Relaxed structures: I-42d MgGeP2(110) on F-43m InSb(100)

3 cells of MgGeP2(110) on 6 of InSb(100), with [1-11] along [001]; the film is strained by +3.8% and −4.5% in the plane and −0.1% along its normal. The learned potential PET-MAD placed the film on the substrate, for up to three pairs of terminations. DFT then relaxed up to 6 Å on each side of the interface, with the rest of the substrate held and the rest of the film rigid, and the same atoms of each slab alone.

The interface (27 Ge, 42 In, 27 Mg, 54 P and 42 Sb atoms), relaxed in r2SCAN+rVV10:
192
Lattice="4.6157 4.6157 0 -13.847 13.847 0 0 0 53.76" pbc="T T F"
Sb -0.364 2.307 7.45
Sb -4.979 6.922 7.45
In -2.288 6.902 7.475
Sb 0.401 6.923 7.452
Sb -9.595 11.538 7.45
In -6.904 11.518 7.475
Sb -4.215 11.539 7.452
In -11.52 16.134 7.475
Sb -8.83 16.154 7.452
In -4.61 4.614 9.147
In 0.002 4.613 9.145
In -9.226 9.23 9.147
In -4.613 9.229 9.145
In -13.842 13.845 9.147
In -9.229 13.845 9.145
Sb -2.303 4.629 10.804
Sb 2.312 4.602 10.801
Sb -6.919 9.244 10.804
Sb -2.304 9.218 10.801
Sb -6.92 13.834 10.801
Sb -11.534 13.86 10.804
In -2.308 2.308 12.417
In 2.308 2.308 12.417
In -6.923 6.923 12.417
In -2.308 6.923 12.417
In -11.539 11.539 12.417
In -6.924 11.539 12.417
Sb 0 2.308 14.049
Sb -4.616 6.923 14.049
Sb 0 6.923 14.049
Sb -9.231 11.539 14.049
Sb -4.616 11.539 14.049
Sb -9.231 16.155 14.049
In 0 0 15.681
In -4.616 4.616 15.681
In 0 4.616 15.681
In -9.231 9.231 15.681
In -4.616 9.231 15.681
In -9.231 13.847 15.681
Sb -2.308 4.616 17.313
Sb 2.308 4.616 17.313
Sb -6.923 9.231 17.313
Sb -2.308 9.231 17.313
Sb -11.539 13.847 17.313
Sb -6.923 13.847 17.313
In -2.308 2.308 18.945
In 2.308 2.308 18.945
In -6.923 6.923 18.945
In -2.308 6.923 18.945
In -11.539 11.539 18.945
In -6.924 11.539 18.945
Sb 0 2.308 20.577
Sb -4.616 6.923 20.577
Sb 0 6.923 20.577
Sb -9.231 11.539 20.577
Sb -4.616 11.539 20.577
Sb -9.231 16.155 20.577
In 0 0 22.209
In -4.616 4.616 22.209
In 0 4.616 22.209
In -9.231 9.231 22.209
In -4.616 9.231 22.209
In -9.231 13.847 22.209
Sb -2.232 4.569 23.77
Sb -2.324 9.29 23.771
Sb -6.921 9.37 23.838
Sb -11.549 13.779 23.844
Sb 2.304 4.683 23.893
Sb -6.954 13.682 23.869
In -2.12 6.924 25.282
In -6.553 7.023 25.278
In 2.266 2.283 25.422
In -7.023 16.017 25.415
In -2.172 2.406 25.603
In -6.974 11.482 25.766
Sb -4.391 6.441 26.893
Sb 0.086 7.716 26.985
Sb -9.318 16.179 27.045
Sb -4.377 11.782 27.082
Sb -9.457 10.813 27.191
Sb 0.135 2.291 27.343
In -3.691 9.014 27.504
In 0.303 5.119 27.797
In -9.696 13.588 27.899
P -11.747 13.096 29.518
P -4.437 11.343 29.588
Mg -3.822 4.195 29.706
P -1.431 4.892 29.704
P 2.128 4.45 29.814
Mg -9.538 16.94 29.767
P -5.378 6.228 29.886
Ge -2.743 9.69 29.856
P -8.261 12.48 29.921
Mg -6.694 10.503 29.999
Ge -10.311 11.399 29.953
Ge 0.112 3.256 30.059
Mg -1.308 6.397 31.742
P -2.961 8.314 31.723
P -5.912 14.554 31.723
P 0.022 1.803 31.789
Ge 2.455 5.673 31.815
Mg -4.282 12.657 31.777
Mg -11.802 14.139 31.807
Ge -5.019 7.287 31.881
P 0.956 7.465 31.911
Ge -8.029 13.655 31.891
P -9.625 15.378 31.868
P -6.632 9.02 31.993
P 2.473 4.355 33.748
P -8.143 12.193 33.726
Mg 0.209 3.341 33.834
Ge -3.545 4.215 33.831
P -5.107 5.944 33.789
Mg -2.764 9.578 33.871
Ge -6.599 10.419 33.858
Mg -10.412 11.194 33.918
Ge -9.682 16.592 33.856
P -1.473 5.221 33.972
P -4.523 11.403 33.968
P -12.214 12.951 34.001
P 0.852 7.562 35.768
P -6.841 9.101 35.768
P -9.918 15.255 35.768
Mg 2.608 5.754 35.88
Ge -1.203 6.544 35.902
Mg -5.084 7.293 35.88
Ge -4.28 12.698 35.902
Mg -8.161 13.447 35.88
Ge -11.973 14.237 35.902
P 0.28 2.101 36.016
P -2.797 8.255 36.016
P -5.874 14.409 36.016
P -1.258 5.179 37.797
P -4.335 11.334 37.797
P -12.028 12.872 37.797
Ge 0.333 3.466 37.909
Mg -3.545 4.219 37.935
Ge -2.744 9.62 37.909
Mg -6.622 10.373 37.935
Ge -10.437 11.159 37.909
Mg -9.699 16.527 37.935
P 2.389 4.483 38.047
P -5.304 6.022 38.047
P -8.381 12.176 38.047
P 0.082 2.177 39.828
P -2.995 8.332 39.828
P -6.072 14.486 39.828
Mg -1.238 6.524 39.94
Mg -4.315 12.678 39.94
Mg -12.008 14.216 39.94
Ge 2.643 5.775 39.962
Ge -5.05 7.313 39.962
Ge -8.127 13.467 39.962
P 1.049 7.486 40.076
P -6.644 9.024 40.076
P -9.721 15.178 40.076
P 2.591 4.424 41.889
P -5.101 5.963 41.889
P -8.178 12.117 41.889
Mg 0.287 3.448 41.985
Ge -3.495 4.253 41.951
Mg -2.79 9.602 41.985
Ge -6.572 10.407 41.951
Mg -10.482 11.14 41.985
Ge -9.65 16.561 41.951
P -1.443 5.28 42.118
P -4.52 11.435 42.118
P -12.213 12.973 42.118
P 0.887 7.548 43.85
P -6.806 9.087 43.85
P -9.883 15.241 43.85
Ge -1.197 6.591 44.045
Ge -4.274 12.745 44.045
Ge -11.966 14.284 44.045
Mg 2.614 5.714 44.118
Mg -5.079 7.253 44.118
Mg -8.156 13.407 44.118
P 0.249 2.121 44.168
P -2.828 8.275 44.168
P -5.905 14.43 44.168
Ge 0.573 3.894 45.603
Ge -2.504 10.048 45.603
Ge -10.197 11.587 45.603
Mg -3.5 4.53 45.755
Mg -6.577 10.684 45.755
Mg -9.655 16.838 45.755
P -1.141 5.383 46.047
P -4.218 11.537 46.047
P -11.911 13.076 46.047
P 2.452 4.609 46.449
P -5.241 6.148 46.449
P -8.318 12.302 46.449

The strained slab of I-42d MgGeP2(110) alone (27 Ge, 27 Mg and 54 P atoms), relaxed in r2SCAN+rVV10:
108
Lattice="4.6157 4.6157 0 -13.847 13.847 0 0 0 30.24" pbc="T T F"
P -0.43 8.699 6.592
P -8.123 10.238 6.592
P -11.2 16.392 6.592
P -1.412 3.462 6.989
P -4.489 9.616 6.99
P -7.567 15.77 6.99
Mg 0.411 1.695 7.281
Mg -2.666 7.849 7.281
Mg -5.743 14.004 7.281
Ge 1.076 7.345 7.413
Ge -6.617 8.883 7.413
Ge -9.695 15.037 7.413
P 0.99 5.557 8.844
P -6.702 7.096 8.845
P -9.78 13.25 8.845
Mg 2.713 3.693 8.891
Mg -4.979 5.231 8.891
Mg -8.057 11.386 8.891
Ge -1.094 4.563 9.006
Ge -4.171 10.718 9.006
Ge -11.864 12.256 9.006
P -2.725 6.238 9.184
P -5.803 12.392 9.184
P -13.495 13.931 9.184
P -1.171 3.198 10.92
P -4.248 9.352 10.92
P -7.325 15.506 10.92
Ge 0.41 1.476 11.054
P 2.474 2.493 11.14
Mg 1.164 6.821 11.065
Ge -2.667 7.63 11.055
Mg -6.528 8.36 11.065
P -0.603 8.647 11.141
P -8.295 10.185 11.141
Ge -5.744 13.784 11.055
Mg -9.605 14.514 11.065
P 0.17 0.168 12.954
P -2.907 6.322 12.954
P -5.984 12.476 12.954
Ge 2.731 3.765 13.089
Mg -1.15 4.514 13.067
Ge -4.962 5.304 13.089
Mg -4.227 10.668 13.067
Ge -8.039 11.458 13.089
Mg -11.92 12.207 13.067
P 1.137 5.476 13.203
P -6.556 7.015 13.203
P -9.633 13.169 13.203
P -0.401 8.555 14.983
P -8.094 10.093 14.983
P -11.171 16.247 14.983
Mg 0.389 1.44 15.121
Ge 1.189 6.841 15.096
Mg -2.688 7.594 15.121
Ge -6.503 8.38 15.096
Mg -5.765 13.748 15.121
Ge -9.58 14.534 15.096
P -1.37 3.243 15.234
P -4.447 9.397 15.234
P -7.524 15.551 15.234
P 0.939 5.553 17.014
P -6.753 7.091 17.014
P -9.83 13.245 17.014
Mg 2.696 3.745 17.127
Ge -1.116 4.535 17.149
Mg -4.997 5.283 17.127
Ge -4.193 10.689 17.149
Mg -8.074 11.437 17.127
Ge -11.886 12.227 17.149
P -2.709 6.245 17.262
P -5.787 12.4 17.262
P -13.479 13.938 17.262
Ge 0.439 1.474 19.138
P -1.167 3.184 19.075
Ge -2.639 7.628 19.138
P -4.245 9.338 19.075
Ge -5.716 13.782 19.138
P -7.322 15.492 19.075
Mg 1.144 6.823 19.172
Mg -6.549 8.362 19.172
Mg -9.626 14.516 19.172
P 2.491 2.502 19.304
P -0.586 8.656 19.304
P -8.279 10.194 19.304
P -2.872 6.308 21.036
P -5.949 12.462 21.036
P -13.641 14.001 21.036
Ge 2.737 3.812 21.232
Ge -4.955 5.351 21.232
Ge -8.033 11.505 21.232
Mg -1.145 4.474 21.304
Mg -4.222 10.628 21.304
Mg -11.915 12.167 21.304
P 1.106 5.496 21.354
P -6.587 7.035 21.354
P -9.664 13.189 21.354
Ge 1.43 7.269 22.79
Ge -6.262 8.808 22.79
Ge -9.34 14.962 22.79
Mg 0.434 1.751 22.941
Mg -2.643 7.905 22.941
Mg -5.721 14.059 22.941
P -0.284 8.758 23.233
P -7.976 10.297 23.233
P -11.054 16.451 23.233
P -1.307 3.369 23.636
P -4.384 9.523 23.636
P -7.461 15.677 23.636

The interface (27 Ge, 42 In, 27 Mg, 54 P and 42 Sb atoms), relaxed in r2SCAN+rVV10:
192
Lattice="4.6157 4.6157 0 -13.847 13.847 0 0 0 56" pbc="T T F"
Sb 0.006 2.305 7.593
Sb -4.61 6.92 7.593
Sb -9.226 11.536 7.593
In 0.005 0.554 9.7
In 0.006 4.045 9.704
In -4.611 5.17 9.7
In -4.609 8.661 9.704
In -9.227 9.786 9.7
In -9.225 13.276 9.704
Sb -2.301 4.619 11.229
Sb 2.311 4.62 11.231
Sb -6.917 9.235 11.229
Sb -2.305 9.236 11.231
Sb -11.532 13.85 11.229
Sb -6.92 13.851 11.231
In -2.288 6.929 12.889
In 2.287 6.929 12.888
In -6.903 11.545 12.889
In -2.329 11.545 12.888
In -11.519 16.161 12.889
In -6.944 16.16 12.888
Sb 0 2.308 14.511
Sb -4.616 6.923 14.511
Sb 0 6.923 14.511
Sb -9.231 11.539 14.511
Sb -4.616 11.539 14.511
Sb -9.231 16.155 14.511
In 0 0 16.143
In -4.616 4.616 16.143
In 0 4.616 16.143
In -9.231 9.231 16.143
In -4.616 9.231 16.143
In -9.231 13.847 16.143
Sb -2.308 4.616 17.775
Sb 2.308 4.616 17.775
Sb -6.923 9.231 17.775
Sb -2.308 9.231 17.775
Sb -11.539 13.847 17.775
Sb -6.923 13.847 17.775
In -2.308 2.308 19.407
In 2.308 2.308 19.407
In -6.923 6.923 19.407
In -2.308 6.923 19.407
In -11.539 11.539 19.407
In -6.924 11.539 19.407
Sb 0 2.308 21.039
Sb -4.616 6.923 21.039
Sb 0 6.923 21.039
Sb -9.231 11.539 21.039
Sb -4.616 11.539 21.039
Sb -9.231 16.155 21.039
In 0 0 22.671
In -4.616 4.616 22.671
In 0 4.616 22.671
In -9.231 9.231 22.671
In -4.616 9.231 22.671
In -9.231 13.847 22.671
Sb -2.308 4.616 24.302
Sb 2.308 4.616 24.302
Sb -6.923 9.231 24.302
Sb -2.308 9.231 24.302
Sb -11.539 13.847 24.302
Sb -6.923 13.847 24.302
In -2.103 2.293 25.923
In -7.118 11.498 25.875
In -11.549 11.568 25.916
In 2.219 2.33 25.953
In -6.854 6.924 25.959
In -2.381 6.915 25.958
Sb 0.085 7.101 27.329
Sb -4.741 11.566 27.361
Sb -9.23 16.032 27.631
Sb -4.616 7.036 27.75
Sb -9.335 11.417 27.654
Sb 0.079 2.382 27.763
In -5.97 13.689 28.885
Sb -12.779 13.836 29.022
In -4.378 4.591 29.16
In -5.133 9.49 29.184
In -8.911 13.646 29.342
In 0.827 5.386 29.393
In 3.044 3.848 29.755
Sb -7.819 8.668 29.951
Sb -1.801 5.021 30.229
P -0.535 8.682 31.53
P -11.15 16.101 31.631
Mg 0.367 1.398 31.726
Ge 0.964 6.882 31.685
Mg -2.609 7.357 31.733
P -7.747 10.614 31.667
P -7.447 15.865 31.733
P -4.389 9.284 31.762
Ge -9.401 14.598 31.778
P -1.51 3.225 31.96
Mg -5.502 14.281 32.032
Ge -6.564 8.694 32.247
P 0.935 5.561 33.637
Mg 2.666 3.709 33.73
Mg -4.96 5.238 33.721
Ge -4.144 10.73 33.714
P -9.759 13.333 33.709
P -6.696 7.069 33.83
Ge -11.834 12.314 33.761
P -5.715 12.502 33.838
Ge -1.103 4.539 33.88
P -13.509 13.96 33.921
P -2.705 6.245 33.973
Mg -8.026 11.589 33.958
P -4.243 9.367 35.634
P -1.191 3.164 35.748
P -7.269 15.541 35.677
Ge 0.413 1.475 35.822
Mg 1.137 6.802 35.823
Ge -2.653 7.636 35.827
Ge -5.704 13.796 35.821
Mg -6.507 8.397 35.925
P -0.593 8.65 35.947
Mg -9.572 14.592 35.871
P 2.472 2.507 35.95
P -8.255 10.178 35.991
P 0.182 0.188 37.746
P -2.895 6.343 37.746
P -5.972 12.497 37.746
Ge 2.742 3.786 37.881
Mg -1.138 4.535 37.859
Ge -4.951 5.324 37.881
Mg -4.216 10.689 37.859
Ge -8.028 11.479 37.881
Mg -11.908 12.227 37.859
P 1.149 5.497 37.995
P -6.544 7.035 37.995
P -9.621 13.19 37.995
P -0.389 8.575 39.775
P -8.082 10.114 39.775
P -11.159 16.268 39.775
Mg 0.401 1.461 39.913
Ge 1.201 6.862 39.888
Mg -2.676 7.615 39.913
Ge -6.492 8.4 39.888
Mg -5.754 13.769 39.913
Ge -9.569 14.555 39.888
P -1.358 3.264 40.025
P -4.436 9.418 40.025
P -7.513 15.572 40.025
P 0.951 5.573 41.806
P -6.742 7.112 41.806
P -9.819 13.266 41.806
Mg 2.708 3.765 41.919
Ge -1.104 4.555 41.941
Mg -4.985 5.304 41.919
Ge -4.181 10.709 41.941
Mg -8.062 11.458 41.919
Ge -11.874 12.248 41.941
P -2.698 6.266 42.054
P -5.775 12.42 42.054
P -13.468 13.959 42.054
Ge 0.45 1.494 43.93
P -1.156 3.204 43.867
Ge -2.627 7.649 43.93
P -4.233 9.359 43.867
Ge -5.704 13.803 43.93
P -7.31 15.513 43.867
Mg 1.156 6.844 43.964
Mg -6.537 8.382 43.964
Mg -9.614 14.537 43.964
P 2.503 2.522 44.096
P -0.574 8.677 44.096
P -8.267 10.215 44.096
P -2.86 6.328 45.828
P -5.937 12.483 45.828
P -13.63 14.021 45.828
Ge 2.749 3.833 46.024
Ge -4.944 5.371 46.024
Ge -8.021 11.525 46.024
Mg -1.133 4.495 46.096
P 1.117 5.517 46.146
P -6.575 7.056 46.146
Mg -4.21 10.649 46.096
Mg -11.903 12.187 46.096
P -9.653 13.21 46.146
Ge 1.442 7.29 47.582
Ge -6.251 8.829 47.582
Ge -9.328 14.983 47.582
Mg 0.445 1.772 47.733
Mg -2.632 7.926 47.733
Mg -5.709 14.08 47.733
P -0.272 8.779 48.025
P -7.965 10.318 48.025
P -11.042 16.472 48.025
P -1.295 3.39 48.428
P -4.372 9.544 48.428
P -7.449 15.698 48.428
